Relaxed structures: Li2OsCl6

In Li2OsCl6, one Os atom in 4 was replaced by Al or Ta. All runs used one cell of 36 atoms, in which the atoms and the lattice relaxed.

Li2OsCl6 (R-3), spin-polarized, relaxed in r2SCAN+D3(BJ):
{"group": "R-3", "cell": {"a": 6.162, "c": 17.102}, "sites": [["Cl", "18f", 0.0037, 0.3132, 0.0785], ["Li", "6c", 0, 0, 0.3318], ["Os", "3a", 0, 0, 0]]}

Li2OsCl6 (R-3), spin-polarized, relaxed in rVV10:
{"group": "R-3", "cell": {"a": 6.208, "c": 16.92}, "sites": [["Cl", "18f", 0.0045, 0.3159, 0.0805], ["Li", "6c", 0, 0, 0.3313], ["Os", "3a", 0, 0, 0]]}

Al substituting for Os in Li2OsCl6 (R-3), 1 in 4, spin-polarized, relaxed in r2SCAN+D3(BJ):
{"group": "R-3", "cell": {"a": 12.328, "c": 17.099}, "sites": [["Al", "3a", 0, 0, 0], ["Cl", "18f", 0.0012, 0.3487, 0.9199], ["Cl", "18f", 0.0021, 0.8459, 0.9218], ["Cl", "18f", 0.0103, 0.8304, 0.2548], ["Cl", "18f", 0.0104, 0.1759, 0.4104], ["Li", "6c", 0, 0, 0.3303], ["Li", "18f", 0.014, 0.5066, 0.668], ["Os", "9e", 0, 0.5, 0]]}

Al substituting for Os in Li2OsCl6 (R-3), 1 in 4, spin-polarized, relaxed in rVV10:
{"group": "R-3", "cell": {"a": 12.416, "c": 16.925}, "sites": [["Al", "3a", 0, 0, 0], ["Cl", "18f", 0.0015, 0.3467, 0.9183], ["Cl", "18f", 0.0024, 0.8453, 0.9202], ["Cl", "18f", 0.0091, 0.8302, 0.2531], ["Cl", "18f", 0.0098, 0.1748, 0.4125], ["Li", "6c", 0, 0, 0.3297], ["Li", "18f", 0.0142, 0.5067, 0.6683], ["Os", "9e", 0, 0.5, 0]]}

Ta substituting for Os in Li2OsCl6 (R-3), 1 in 4, spin-polarized, relaxed in r2SCAN+D3(BJ):
{"group": "R-3", "cell": {"a": 12.387, "c": 17.137}, "sites": [["Cl", "18f", 0.0012, 0.3408, 0.9248], ["Cl", "18f", 0.0024, 0.846, 0.92], ["Cl", "18f", 0.0121, 0.8349, 0.2539], ["Cl", "18f", 0.0156, 0.1778, 0.4135], ["Li", "6c", 0, 0, 0.3324], ["Li", "18f", 0.0172, 0.5088, 0.3319], ["Os", "9e", 0, 0.5, 0], ["Ta", "3a", 0, 0, 0]]}

Ta substituting for Os in Li2OsCl6 (R-3), 1 in 4, spin-polarized, relaxed in rVV10:
{"group": "R-3", "cell": {"a": 12.472, "c": 16.979}, "sites": [["Cl", "18f", 0.0019, 0.3405, 0.9225], ["Cl", "18f", 0.0023, 0.845, 0.9183], ["Cl", "18f", 0.0101, 0.834, 0.2525], ["Cl", "18f", 0.0139, 0.1763, 0.4152], ["Li", "6c", 0, 0, 0.3328], ["Li", "18f", 0.0161, 0.5083, 0.3311], ["Os", "9e", 0, 0.5, 0], ["Ta", "3a", 0, 0, 0]]}
